Relaxed structures: Pnma GeSe(100) on Pnnm InS(010)

1 cell of GeSe(100) on 1 of InS(010), with [010] along [001]; the film is strained by +4.5% and −1.8% in the plane and −0.1% along its normal. The learned potential PET-MAD placed the film on the substrate, for up to three pairs of terminations. DFT then relaxed up to 6 Å on each side of the interface, with the rest of the substrate held and the rest of the film rigid, and the same atoms of each slab alone.

The interface (10 Ge, 10 In, 10 S and 10 Se atoms), relaxed in r2SCAN+rVV10:
40
Lattice="3.9544 0 0 0 4.4877 0 0 0 67.2" pbc="T T F"
S 1.962 1.84 7.274
In 3.935 0.785 8.258
In 0.001 3.924 10.685
S 1.977 2.329 11.021
S 0 0.085 13.117
In 1.977 1.684 13.478
In 1.977 2.804 16.028
S 0 4.403 16.389
S 1.977 2.159 18.467
In 0 0.56 18.828
In 0 3.928 21.378
S 1.977 2.328 21.739
S 0 0.085 23.817
In 1.977 1.684 24.178
In 1.977 2.804 26.728
S 0 4.403 27.088
S 1.977 2.172 29.167
In 0 0.571 29.523
In 3.954 3.995 32.098
S 1.977 2.375 32.431
Se 3.954 0.337 34.614
Ge 1.977 2.035 34.79
Se 1.955 0.603 37.942
Ge 3.931 2.019 38.646
Ge 1.962 3.526 40.791
Se 3.936 0.698 41.048
Se 1.961 2.941 43.278
Ge 3.936 1.278 43.535
Ge 1.953 0.211 46.236
Se 3.934 3.041 46.496
Se 1.955 0.798 48.719
Ge 3.933 2.459 48.978
Ge 1.962 3.526 51.679
Se 3.936 0.698 51.936
Se 1.961 2.941 54.166
Ge 3.936 1.278 54.423
Ge 1.919 0.226 57.261
Se 3.902 3.029 57.444
Se 1.923 0.793 59.719
Ge 3.899 2.483 59.903

The strained slab of Pnma GeSe(100) alone (10 Ge and 10 Se atoms), relaxed in r2SCAN+rVV10:
20
Lattice="3.9544 0 0 0 4.4877 0 0 0 38.4" pbc="T T F"
Ge 1.92 0.324 6.936
Se 3.898 3.118 7.106
Se 1.922 0.868 9.39
Ge 3.898 2.564 9.578
Ge 1.965 3.597 12.387
Se 3.939 0.769 12.644
Se 1.964 3.012 14.874
Ge 3.939 1.349 15.131
Ge 1.956 0.282 17.832
Se 3.937 3.112 18.092
Se 1.958 0.869 20.315
Ge 3.936 2.53 20.574
Ge 1.965 3.597 23.275
Se 3.939 0.769 23.532
Se 1.964 3.012 25.762
Ge 3.939 1.349 26.019
Ge 1.921 0.297 28.857
Se 3.905 3.1 29.04
Se 1.926 0.864 31.315
Ge 3.902 2.554 31.499
